Relaxed structures from a DFT study of a vacancy of Si in SiC (P63mc)

They can include metastable forms and reference structures, such as a clean host or a free molecule. Learned potentials proposed many of the starting structures, and made any amorphous part.

A periodic cell (C80Si79), relaxed in HSE06:
159
Lattice="-6.1558 10.6622 0 7.6948 -2.6655 -10.0772 -12.3116 -5.3311 0" pbc="T T T"
Si -1.542 -2.664 -10.075
Si -1.538 2.666 -10.076
C -6.317 0.092 -8.266
C -6.164 -5.344 -8.188
C -3.073 -5.337 -8.188
C -4.626 -2.856 -8.25
C -7.701 -2.671 -8.189
C -1.537 -2.666 -8.186
C 1.539 -2.666 -8.189
C 4.615 -2.67 -8.19
C -9.244 -0.001 -8.19
C 0.011 0 -8.187
C 3.079 -0.002 -8.189
C -2.916 0.104 -8.25
C -10.77 2.666 -8.189
C -7.697 2.672 -8.19
C -4.616 2.674 -8.188
C -1.532 2.681 -8.187
C 1.537 2.665 -8.189
C -6.155 5.333 -8.189
C -3.079 5.333 -8.189
C 0 5.336 -8.19
Si -4.616 -6.219 -7.559
Si 0.002 -3.554 -7.557
Si -7.703 -0.905 -7.552
Si 1.544 -0.89 -7.558
Si 4.613 -0.896 -7.558
Si -9.231 1.776 -7.559
Si -6.144 1.79 -7.551
Si -0.001 1.778 -7.558
Si 3.073 1.774 -7.558
Si -7.692 4.444 -7.557
Si -4.617 4.448 -7.557
Si 1.533 4.442 -7.559
Si -1.537 4.452 -7.558
Si -3.079 7.107 -7.559
Si 0.002 7.11 -7.56
Si -6.177 -3.562 -7.547
Si -3.064 -3.553 -7.545
Si -1.53 -0.899 -7.545
Si -3.081 1.8 -7.547
C -7.695 -6.222 -5.664
C -9.233 -3.554 -5.664
C -6.161 -3.56 -5.66
C -3.071 -3.56 -5.659
C -10.774 -0.889 -5.664
C -7.698 -0.892 -5.663
C -1.529 -0.891 -5.659
C 1.542 -0.889 -5.663
C -12.31 1.778 -5.665
C -9.232 1.776 -5.664
C -6.153 1.78 -5.663
C -3.075 1.785 -5.66
C 0.001 1.778 -5.663
C -10.771 4.442 -5.663
C -7.692 4.441 -5.663
C -4.616 4.443 -5.663
C -1.538 4.446 -5.663
C -6.155 7.107 -5.663
C -3.078 7.107 -5.665
C -4.606 -0.894 -5.467
Si -6.157 -5.336 -5.04
Si -7.695 -2.667 -5.035
Si -4.615 -2.69 -5.043
Si -1.536 -2.666 -5.034
Si -9.236 0 -5.041
Si -6.17 0.008 -5.046
Si -3.055 0.011 -5.043
Si 0.007 0.001 -5.038
Si 3.08 0 -5.041
Si -10.771 2.665 -5.042
Si -7.694 2.665 -5.041
Si -4.615 2.667 -5.035
Si -1.535 2.67 -5.039
Si 1.54 2.666 -5.041
Si -9.231 5.327 -5.039
Si -6.155 5.331 -5.038
Si -3.078 5.331 -5.04
Si 0.001 5.333 -5.041
Si -4.616 7.996 -5.041
Si -1.539 7.995 -5.042
C -9.232 -5.329 -3.154
C -10.77 -2.665 -3.152
C -12.311 0 -3.153
C -9.234 0 -3.151
C -13.851 2.665 -3.154
C -10.771 2.666 -3.153
C -7.693 2.665 -3.152
C -1.538 2.667 -3.151
C -12.312 5.329 -3.151
C -9.232 5.331 -3.151
C -3.079 5.33 -3.152
C -4.618 7.995 -3.154
C -7.695 -2.666 -3.148
C -4.616 -2.675 -3.142
C -6.16 0.002 -3.145
C -3.069 0.004 -3.143
C 0.004 0.001 -3.15
C -4.616 2.666 -3.148
C -6.156 5.331 -3.15
C -7.694 7.996 -3.148
Si -10.77 -4.442 -2.519
Si -7.694 -4.443 -2.519
Si -12.31 -1.778 -2.525
Si -9.234 -1.776 -2.518
Si -6.155 -1.778 -2.52
Si -3.078 -1.777 -2.521
Si -13.852 0.887 -2.526
Si -10.773 0.889 -2.523
Si -7.698 0.89 -2.516
Si -4.615 0.888 -2.521
Si -1.533 0.891 -2.515
Si -15.393 3.556 -2.529
Si -12.312 3.554 -2.525
Si -9.231 3.555 -2.525
Si -6.155 3.554 -2.519
Si -3.077 3.554 -2.519
Si -10.772 6.213 -2.515
Si -7.694 6.219 -2.518
Si -4.617 6.22 -2.52
Si -6.155 8.886 -2.519
C -10.771 -4.441 -0.625
C -12.312 -1.782 -0.634
C -9.234 -1.775 -0.623
C -6.156 -1.777 -0.625
C -13.853 0.888 -0.633
C -10.774 0.89 -0.627
C -7.697 0.889 -0.622
C -4.617 0.888 -0.625
C -1.537 0.889 -0.622
C -15.397 3.559 -0.64
C -12.313 3.556 -0.632
C -9.228 3.558 -0.633
C -6.156 3.554 -0.624
C -3.077 3.554 -0.624
C -13.85 6.22 -0.624
C -10.773 6.217 -0.621
C -7.694 6.221 -0.624
C -4.617 6.219 -0.625
C -9.234 8.885 -0.625
C -6.156 8.886 -0.625
Si -12.309 -5.33 -0.001
Si -10.773 -2.664 0
Si -7.695 -2.665 -0.001
Si -12.315 0.007 -0.017
Si -6.156 0 -0.001
Si -3.078 -0.001 -0.002
Si -13.849 2.664 -0.026
Si -10.78 2.665 -0.016
Si -7.695 2.666 0.001
Si -4.616 2.665 -0.001
Si -1.538 2.666 0.001
Si -15.389 5.331 -0.002
Si -12.312 5.33 0
Si -6.156 5.331 -0.001
Si -3.078 5.331 -0.001
Si -10.773 7.996 -0.002
Si -7.695 7.998 -0.002
Si -4.617 7.997 -0.003

A periodic cell (C80Si79, charge -3, net moment 1 μB), relaxed in HSE06:
159
Lattice="-6.1558 10.6622 0 7.6948 -2.6655 -10.0772 -12.3116 -5.3311 0" pbc="T T T"
Si -4.628 2.689 -10.069
Si -1.529 2.696 -10.066
C -6.159 -5.329 -8.187
C -3.085 -5.333 -8.187
C -7.695 -2.667 -8.19
C -4.616 -2.663 -8.193
C -1.537 -2.665 -8.19
C 1.541 -2.671 -8.193
C 4.616 -2.671 -8.191
C -9.228 -0.003 -8.185
C -6.156 -0.001 -8.189
C -3.075 0.006 -8.189
C 0.004 0.004 -8.185
C 3.077 -0.004 -8.192
C -10.775 2.663 -8.186
C -7.697 2.665 -8.19
C -4.622 2.668 -8.185
C -1.533 2.67 -8.181
C 1.541 2.667 -8.188
C -6.159 5.329 -8.192
C 0.004 5.33 -8.186
C -3.077 5.317 -8.02
Si -4.621 -6.223 -7.56
Si -6.155 -3.555 -7.559
Si -3.074 -3.554 -7.563
Si 0.015 -3.563 -7.569
Si -7.694 -0.889 -7.555
Si -4.613 -0.884 -7.559
Si -1.535 -0.888 -7.561
Si 1.539 -0.908 -7.566
Si 4.612 -0.908 -7.568
Si -9.236 1.778 -7.559
Si -6.151 1.785 -7.56
Si -3.077 1.794 -7.563
Si -0.005 1.781 -7.556
Si 3.074 1.771 -7.563
Si -7.684 4.449 -7.566
Si 1.529 4.449 -7.562
Si -4.58 4.47 -7.571
Si -1.575 4.47 -7.568
Si -3.078 7.053 -7.583
Si -0.013 7.099 -7.565
C -7.696 -6.217 -5.668
C -9.236 -3.557 -5.669
C -6.154 -3.552 -5.67
C -3.078 -3.553 -5.672
C -10.764 -0.89 -5.66
C -7.692 -0.892 -5.663
C -4.615 -0.887 -5.671
C -1.54 -0.889 -5.666
C 1.535 -0.889 -5.663
C -12.312 1.776 -5.658
C -9.234 1.776 -5.66
C -6.16 1.775 -5.667
C -3.078 1.784 -5.666
C 0.003 1.773 -5.658
C -10.776 4.442 -5.664
C -7.7 4.441 -5.667
C -6.152 7.104 -5.668
C -4.644 4.427 -5.645
C -1.509 4.428 -5.641
C -3.077 7.133 -5.649
Si -3.077 5.329 -5.09
Si -6.161 -5.329 -5.043
Si -7.695 -2.671 -5.037
Si -4.614 -2.661 -5.026
Si -1.533 -2.672 -5.04
Si -9.229 -0.003 -5.033
Si -6.151 0.001 -5.035
Si -3.079 0.007 -5.037
Si -0.002 -0.004 -5.035
Si 3.075 -0.004 -5.042
Si -10.777 2.665 -5.037
Si -7.693 2.667 -5.037
Si -4.623 2.67 -5.034
Si -1.534 2.67 -5.031
Si 1.539 2.664 -5.037
Si -9.232 5.333 -5.044
Si -6.155 5.325 -5.036
Si 0.002 5.325 -5.033
Si -4.611 7.994 -5.037
Si -1.547 7.997 -5.038
C -9.239 -5.334 -3.151
C -7.701 -2.676 -3.169
C -4.617 -2.655 -3.156
C -6.15 0.004 -3.167
C -3.083 0.004 -3.168
C -12.317 5.333 -3.164
C -9.23 5.335 -3.164
C -3.076 5.331 -3.164
C -7.692 7.987 -3.169
C -10.774 -2.666 -3.148
C -12.303 0.004 -3.141
C -9.228 -0.002 -3.144
C -0.007 -0.005 -3.145
C -13.845 2.669 -3.145
C -10.769 2.67 -3.146
C -7.694 2.666 -3.149
C -4.617 2.661 -3.144
C -1.54 2.659 -3.142
C -6.158 5.332 -3.144
C -4.621 7.997 -3.144
Si -10.78 -4.446 -2.516
Si -7.694 -4.437 -2.52
Si -12.315 -1.778 -2.515
Si -9.223 -1.784 -2.503
Si -6.164 -1.775 -2.47
Si -3.069 -1.775 -2.469
Si -13.853 0.888 -2.525
Si -10.765 0.892 -2.512
Si -7.679 0.881 -2.503
Si -4.615 0.876 -2.515
Si -1.554 0.877 -2.501
Si -15.391 3.551 -2.518
Si -12.309 3.565 -2.513
Si -9.229 3.567 -2.513
Si -6.153 3.554 -2.517
Si -3.079 3.555 -2.523
Si -10.773 6.242 -2.527
Si -7.698 6.229 -2.518
Si -4.613 6.218 -2.525
Si -6.17 8.876 -2.502
C -6.318 -1.701 -0.701
C -10.774 6.027 -0.7
C -9.071 8.963 -0.699
C -10.781 -4.444 -0.622
C -12.323 -1.765 -0.622
C -9.275 -1.785 -0.615
C -13.852 0.887 -0.625
C -10.769 0.899 -0.619
C -7.696 0.917 -0.615
C -4.616 0.883 -0.627
C -1.536 0.917 -0.612
C -15.377 3.554 -0.622
C -12.317 3.552 -0.619
C -9.223 3.566 -0.619
C -6.152 3.558 -0.622
C -3.083 3.556 -0.624
C -13.864 6.223 -0.629
C -7.683 6.226 -0.625
C -4.609 6.219 -0.624
C -6.117 8.874 -0.612
Si -10.788 -2.663 -0.002
Si -7.664 -2.636 -0.02
Si -6.15 -0.059 -0.022
Si -3.082 -0.059 -0.021
Si -12.307 0.007 -0.005
Si -9.221 -0.003 -0.007
Si -0.013 -0.008 -0.006
Si -4.619 2.646 -0.008
Si -16.915 2.668 -0.001
Si -13.846 2.666 -0.002
Si -10.766 2.682 -0.002
Si -7.694 2.671 0
Si -1.542 2.67 -0.002
Si -15.389 5.338 -0.005
Si -6.157 5.337 -0.005
Si -3.079 5.327 -0.004
Si -7.727 8.027 -0.017

A periodic cell (C80Si79, charge -2, net moment 2 μB), relaxed in HSE06:
159
Lattice="-6.1558 10.6622 0 7.6948 -2.6655 -10.0772 -12.3116 -5.3311 0" pbc="T T T"
Si -0.003 -5.319 -10.063
Si -1.531 -2.675 -10.063
Si 0.021 -0.002 -10.068
Si -1.533 2.669 -10.076
Si -3.068 5.352 -10.068
C -6.159 -5.333 -8.187
C -3.081 -5.333 -8.188
C -7.697 -2.664 -8.188
C -4.62 -2.668 -8.188
C -1.543 -2.67 -8.182
C 4.611 -2.666 -8.189
C -9.234 0 -8.189
C -6.155 0.001 -8.192
C -3.075 0 -8.189
C 0.003 0 -8.184
C 3.074 -0.005 -8.191
C -10.772 2.663 -8.186
C -7.696 2.664 -8.188
C -4.615 2.669 -8.189
C -1.535 2.668 -8.186
C 1.539 2.665 -8.19
C -6.162 5.33 -8.181
C -3.076 5.334 -8.184
C 0 5.332 -8.188
C 1.522 -2.676 -8.045
Si -4.621 -6.22 -7.559
Si -6.16 -3.558 -7.561
Si -3.074 -3.553 -7.558
Si 0.033 -3.535 -7.561
Si -7.695 -0.89 -7.561
Si -4.615 -0.889 -7.562
Si -1.529 -0.895 -7.562
Si 1.539 -0.941 -7.576
Si 4.603 -0.896 -7.565
Si -9.236 1.777 -7.558
Si -6.153 1.78 -7.561
Si -3.075 1.778 -7.559
Si 0.002 1.769 -7.557
Si 3.074 1.761 -7.566
Si -7.691 4.447 -7.558
Si -1.545 4.448 -7.557
Si 1.535 4.44 -7.561
Si -4.616 4.455 -7.561
Si -3.123 7.134 -7.576
Si -0.015 7.114 -7.563
C -7.696 -6.22 -5.66
C -9.235 -3.552 -5.667
C -6.158 -3.554 -5.665
C -3.083 -3.556 -5.664
C -10.775 -0.89 -5.666
C -7.694 -0.887 -5.669
C -4.617 -0.889 -5.67
C -1.535 -0.892 -5.666
C -12.308 1.777 -5.662
C -9.233 1.775 -5.664
C -6.155 1.778 -5.67
C -3.079 1.777 -5.666
C -0.003 1.779 -5.66
C -10.774 4.442 -5.661
C -7.699 4.44 -5.664
C -4.617 4.448 -5.666
C -1.538 4.44 -5.66
C 1.539 -0.867 -5.65
C -6.182 7.093 -5.641
C -3.058 7.098 -5.649
Si -4.619 7.996 -5.078
Si -6.161 -5.332 -5.039
Si -7.7 -2.665 -5.045
Si -4.616 -2.665 -5.043
Si -1.539 -2.672 -5.033
Si -9.235 -0.004 -5.043
Si -6.154 0.001 -5.037
Si -3.073 -0.005 -5.04
Si 0.006 -0.001 -5.036
Si 3.071 0 -5.038
Si -10.772 2.664 -5.038
Si -7.692 2.667 -5.042
Si -4.618 2.673 -5.04
Si -1.542 2.664 -5.035
Si 1.537 2.663 -5.041
Si -9.234 5.331 -5.038
Si -6.161 5.335 -5.033
Si -3.076 5.337 -5.035
Si -0.002 5.331 -5.04
Si -1.542 7.992 -5.038
C -7.699 -2.664 -3.163
C -4.611 -2.663 -3.164
C -9.235 -0.005 -3.163
C -6.151 0.003 -3.155
C -3.076 -0.008 -3.168
C -7.69 2.669 -3.164
C -4.622 2.671 -3.168
C -4.616 7.997 -3.16
C -9.229 -5.328 -3.145
C -10.775 -2.666 -3.149
C -12.312 -0.001 -3.149
C -0.004 0.002 -3.145
C -13.844 2.669 -3.144
C -10.769 2.665 -3.147
C -1.545 2.662 -3.146
C -12.309 5.335 -3.147
C -9.232 5.332 -3.149
C -6.155 5.328 -3.144
C -3.077 5.327 -3.144
C -7.697 7.999 -3.143
Si -10.774 -4.445 -2.518
Si -7.693 -4.435 -2.514
Si -12.317 -1.781 -2.517
Si -9.231 -1.776 -2.52
Si -6.152 -1.768 -2.525
Si -3.08 -1.769 -2.518
Si -13.853 0.889 -2.518
Si -10.767 0.885 -2.515
Si -7.686 0.888 -2.525
Si -4.606 0.895 -2.482
Si -1.551 0.882 -2.506
Si -6.151 3.548 -2.517
Si -3.089 3.547 -2.506
Si -15.392 3.554 -2.524
Si -12.307 3.558 -2.515
Si -9.224 3.552 -2.514
Si -10.769 6.229 -2.515
Si -7.691 6.222 -2.517
Si -4.616 6.222 -2.523
Si -6.153 8.884 -2.523
C -6.156 -1.963 -0.696
C -7.858 0.981 -0.697
C -4.488 0.963 -0.699
C -10.765 -4.444 -0.622
C -12.315 -1.779 -0.623
C -9.239 -1.78 -0.625
C -13.849 0.898 -0.623
C -10.783 0.884 -0.62
C -1.517 0.879 -0.615
C -15.389 3.552 -0.625
C -12.305 3.56 -0.621
C -9.228 3.565 -0.621
C -6.149 3.558 -0.626
C -3.074 3.578 -0.616
C -13.855 6.214 -0.619
C -10.759 6.22 -0.621
C -7.689 6.223 -0.622
C -4.616 6.224 -0.624
C -9.226 8.889 -0.626
C -6.15 8.885 -0.624
Si -12.307 -5.33 -0.001
Si -10.774 -2.666 -0.001
Si -15.387 0.004 -0.002
Si -12.317 -0.001 -0.001
Si -3.119 0.022 -0.015
Si -4.619 2.618 -0.015
Si -13.845 2.671 -0.004
Si -10.763 2.665 -0.002
Si -1.551 2.659 -0.005
Si -15.387 5.329 -0.001
Si -12.304 5.342 -0.001
Si -6.152 5.325 -0.004
Si -7.697 8.004 -0.004
Si -4.617 7.996 -0.003

A periodic cell (C80Si79, charge -1, net moment 3 μB), relaxed in HSE06:
159
Lattice="-6.1558 10.6622 0 7.6948 -2.6655 -10.0772 -12.3116 -5.3311 0" pbc="T T T"
Si -6.152 -5.327 -10.074
Si -3.08 -5.327 -10.074
Si -7.691 -2.663 -10.074
Si -4.617 -2.655 -10.069
Si -1.544 -2.663 -10.073
Si -9.23 0.001 -10.075
Si -6.147 -0.006 -10.069
Si -3.087 -0.005 -10.069
Si -0.004 0.001 -10.073
Si -7.693 2.662 -10.074
Si -4.617 2.66 -10.073
Si -1.54 2.661 -10.073
C -6.163 -5.338 -8.186
C -3.07 -5.333 -8.186
C -4.618 -2.812 -8.238
C -7.7 -2.669 -8.188
C -1.534 -2.667 -8.187
C 1.541 -2.666 -8.188
C 4.615 -2.669 -8.189
C -9.245 -0.004 -8.186
C 0.011 -0.003 -8.185
C 3.081 -0.002 -8.189
C -6.284 0.072 -8.238
C -2.947 0.075 -8.238
C -10.771 2.667 -8.188
C -7.694 2.673 -8.186
C -4.617 2.67 -8.187
C -1.537 2.677 -8.185
C 1.536 2.664 -8.188
C -6.154 5.332 -8.188
C -3.079 5.332 -8.189
C -0.003 5.335 -8.189
Si -4.615 -6.213 -7.56
Si -0.001 -3.553 -7.559
Si -6.155 -3.541 -7.553
Si -3.08 -3.539 -7.553
Si -7.684 -0.894 -7.554
Si -1.55 -0.894 -7.553
Si 1.543 -0.888 -7.559
Si 4.618 -0.891 -7.559
Si -9.228 1.775 -7.56
Si -6.144 1.767 -7.553
Si -3.088 1.77 -7.553
Si -0.005 1.774 -7.559
Si 3.078 1.777 -7.56
Si -7.695 4.443 -7.558
Si -4.618 4.441 -7.559
Si -1.539 4.446 -7.559
Si 1.535 4.443 -7.559
Si -3.079 7.106 -7.559
Si 0.002 7.11 -7.56
C -7.695 -6.222 -5.663
C -9.234 -3.554 -5.664
C -6.161 -3.558 -5.661
C -3.074 -3.557 -5.661
C -10.776 -0.889 -5.664
C -7.701 -0.89 -5.661
C -1.532 -0.89 -5.66
C 1.542 -0.889 -5.663
C -12.311 1.778 -5.665
C -9.233 1.777 -5.663
C -6.157 1.782 -5.661
C -3.077 1.783 -5.661
C 0 1.777 -5.663
C -10.772 4.443 -5.663
C -7.694 4.443 -5.662
C -4.617 4.443 -5.662
C -1.539 4.445 -5.663
C -6.155 7.108 -5.663
C -3.078 7.107 -5.664
C -4.617 -0.888 -5.511
Si -4.617 -2.664 -5.057
Si -6.155 -0.001 -5.057
Si -3.079 -0.001 -5.058
Si -6.156 -5.33 -5.041
Si -7.693 -2.664 -5.039
Si -1.541 -2.664 -5.04
Si -9.233 -0.001 -5.041
Si 0 -0.001 -5.041
Si 3.079 0.001 -5.041
Si -10.771 2.667 -5.041
Si -7.692 2.665 -5.042
Si -4.617 2.662 -5.039
Si -1.541 2.666 -5.042
Si 1.539 2.665 -5.041
Si -9.233 5.334 -5.042
Si -6.156 5.331 -5.04
Si -3.079 5.33 -5.04
Si 0 5.332 -5.04
Si -4.618 7.996 -5.041
Si -1.539 7.996 -5.04
C -9.232 -5.33 -3.153
C -10.771 -2.665 -3.153
C -12.312 0.001 -3.153
C -9.236 0.001 -3.151
C -13.851 2.665 -3.153
C -10.772 2.666 -3.153
C -7.695 2.666 -3.152
C -1.538 2.667 -3.152
C -12.312 5.329 -3.151
C -9.234 5.331 -3.152
C -3.079 5.331 -3.151
C -4.618 7.996 -3.153
C -7.695 -2.666 -3.149
C -4.617 -2.675 -3.146
C -6.164 0.005 -3.146
C -3.069 0.005 -3.146
C 0.003 0.001 -3.149
C -4.617 2.666 -3.149
C -6.156 5.331 -3.149
C -7.694 7.997 -3.149
Si -10.771 -4.442 -2.518
Si -7.693 -4.443 -2.518
Si -12.311 -1.778 -2.522
Si -9.233 -1.776 -2.518
Si -6.153 -1.775 -2.524
Si -3.081 -1.775 -2.525
Si -13.851 0.888 -2.518
Si -10.773 0.889 -2.518
Si -7.697 0.889 -2.516
Si -4.617 0.885 -2.524
Si -1.537 0.89 -2.517
Si -15.391 3.555 -2.522
Si -12.312 3.553 -2.518
Si -9.232 3.555 -2.521
Si -6.156 3.553 -2.519
Si -3.077 3.553 -2.518
Si -10.773 6.217 -2.516
Si -7.696 6.22 -2.519
Si -4.617 6.22 -2.518
Si -6.156 8.886 -2.519
C -10.77 -4.441 -0.624
C -12.311 -1.779 -0.635
C -9.234 -1.776 -0.624
C -6.156 -1.777 -0.625
C -13.851 0.888 -0.629
C -10.773 0.889 -0.628
C -7.698 0.89 -0.621
C -4.617 0.889 -0.625
C -1.537 0.89 -0.621
C -15.392 3.555 -0.636
C -12.312 3.553 -0.629
C -9.231 3.556 -0.635
C -6.156 3.553 -0.624
C -3.077 3.555 -0.624
C -13.849 6.219 -0.623
C -10.773 6.216 -0.621
C -7.695 6.22 -0.624
C -4.617 6.219 -0.624
C -9.235 8.885 -0.626
C -6.156 8.886 -0.624
Si -12.309 -5.329 0
Si -7.695 -2.666 0
Si -6.157 0.001 -0.002
Si -3.077 0 -0.003
Si -4.616 2.666 -0.001
Si -6.156 5.331 0
Si -10.774 7.995 -0.002
Si -7.695 7.997 -0.001

A periodic cell (C80Si79, net moment 2 μB), relaxed in HSE06:
159
Lattice="-6.1558 10.6622 0 7.6948 -2.6655 -10.0772 -12.3116 -5.3311 0" pbc="T T T"
C -4.626 -2.867 -8.266
C -2.908 0.109 -8.265
C -6.164 -5.347 -8.19
C -3.073 -5.339 -8.19
C -7.701 -2.671 -8.189
C -1.537 -2.666 -8.187
C 1.539 -2.666 -8.189
C 4.615 -2.671 -8.19
C -9.239 -0.003 -8.189
C 0.011 0.001 -8.188
C 3.08 -0.002 -8.19
C -6.3 0.083 -8.248
C -10.769 2.665 -8.189
C -7.693 2.668 -8.189
C -4.615 2.674 -8.188
C -1.53 2.683 -8.189
C 1.538 2.665 -8.189
C -6.155 5.333 -8.189
C -3.078 5.333 -8.19
C 0.002 5.336 -8.191
Si -4.616 -6.22 -7.56
Si -6.175 -3.564 -7.552
Si -3.066 -3.553 -7.55
Si 0.001 -3.553 -7.557
Si -1.531 -0.898 -7.55
Si 1.544 -0.89 -7.558
Si 4.613 -0.897 -7.559
Si -9.23 1.775 -7.558
Si -3.079 1.8 -7.552
Si -0.001 1.778 -7.559
Si 3.074 1.773 -7.558
Si -7.691 4.443 -7.557
Si -4.616 4.448 -7.557
Si 1.535 4.441 -7.559
Si -1.536 4.452 -7.559
Si -3.079 7.107 -7.559
Si 0.002 7.11 -7.56
Si -7.701 -0.909 -7.544
Si -6.14 1.79 -7.543
C -7.696 -6.222 -5.665
C -9.234 -3.555 -5.664
C -6.163 -3.559 -5.663
C -3.076 -3.554 -5.663
C -10.775 -0.889 -5.664
C -7.702 -0.891 -5.658
C -1.536 -0.889 -5.662
C 1.54 -0.889 -5.663
C -12.311 1.778 -5.666
C -9.233 1.777 -5.664
C -6.156 1.784 -5.659
C -3.078 1.786 -5.664
C 0 1.778 -5.664
C -10.772 4.443 -5.665
C -7.694 4.444 -5.663
C -4.618 4.444 -5.663
C -1.539 4.446 -5.665
C -6.157 7.109 -5.663
C -3.079 7.108 -5.665
C -4.625 -0.883 -5.456
Si -6.158 -5.335 -5.041
Si -7.697 -2.667 -5.035
Si -4.621 -2.684 -5.043
Si -1.54 -2.664 -5.037
Si -9.239 0.001 -5.039
Si -6.177 0.012 -5.035
Si -3.063 0.013 -5.043
Si 0.003 0.001 -5.04
Si 3.078 -0.001 -5.041
Si -10.772 2.666 -5.043
Si -7.696 2.669 -5.04
Si -4.616 2.668 -5.035
Si -1.538 2.67 -5.042
Si 1.539 2.665 -5.042
Si -9.234 5.332 -5.042
Si -6.156 5.333 -5.039
Si -3.079 5.332 -5.041
Si -0.001 5.333 -5.042
Si -4.617 7.996 -5.041
Si -1.54 7.995 -5.043
C -9.232 -5.331 -3.152
C -10.77 -2.667 -3.154
C -12.312 -0.001 -3.155
C -9.236 0.001 -3.151
C 0.002 0.001 -3.151
C -13.851 2.664 -3.155
C -10.772 2.667 -3.155
C -7.694 2.667 -3.153
C -1.539 2.666 -3.154
C -12.312 5.33 -3.152
C -9.233 5.334 -3.154
C -6.156 5.332 -3.15
C -3.079 5.33 -3.152
C -4.617 7.996 -3.152
C -7.696 -2.666 -3.148
C -4.618 -2.673 -3.143
C -6.167 0.006 -3.137
C -3.072 0.005 -3.143
C -4.617 2.667 -3.148
C -7.694 7.998 -3.15
Si -10.771 -4.443 -2.52
Si -7.694 -4.443 -2.519
Si -12.311 -1.781 -2.529
Si -9.235 -1.776 -2.519
Si -6.157 -1.776 -2.519
Si -3.079 -1.776 -2.521
Si -13.852 0.887 -2.527
Si -10.774 0.889 -2.525
Si -7.702 0.893 -2.513
Si -4.618 0.889 -2.519
Si -1.534 0.891 -2.516
Si -15.39 3.554 -2.526
Si -12.312 3.554 -2.527
Si -9.23 3.558 -2.528
Si -6.156 3.555 -2.519
Si -3.077 3.554 -2.52
Si -10.773 6.215 -2.516
Si -7.695 6.221 -2.52
Si -4.617 6.219 -2.52
Si -6.155 8.886 -2.52
C -10.769 -4.444 -0.625
C -12.311 -1.787 -0.641
C -9.234 -1.775 -0.624
C -6.156 -1.777 -0.624
C -13.851 0.886 -0.633
C -10.774 0.889 -0.631
C -7.699 0.891 -0.62
C -4.617 0.888 -0.624
C -1.537 0.887 -0.623
C -15.391 3.554 -0.632
C -12.31 3.556 -0.633
C -9.225 3.56 -0.64
C -6.155 3.554 -0.625
C -3.076 3.554 -0.625
C -13.849 6.219 -0.624
C -10.773 6.217 -0.622
C -7.693 6.221 -0.626
C -4.616 6.219 -0.625
C -9.234 8.885 -0.626
C -6.154 8.885 -0.625
Si -12.309 -5.331 -0.001
Si -10.772 -2.666 -0.003
Si -7.695 -2.665 -0.001
Si -12.313 0 -0.024
Si -9.237 0.002 0.001
Si -6.157 0.001 -0.001
Si -3.078 -0.001 -0.002
Si -13.838 2.658 -0.021
Si -10.774 2.667 -0.023
Si -7.695 2.668 0
Si -4.616 2.665 -0.002
Si -1.538 2.664 -0.001
Si -15.386 5.329 -0.001
Si -12.311 5.33 0
Si -9.232 5.332 -0.001
Si -6.156 5.331 -0.002
Si -3.077 5.33 -0.002
Si -10.773 7.996 -0.002
Si -7.694 7.998 -0.003
Si -4.614 7.995 -0.001
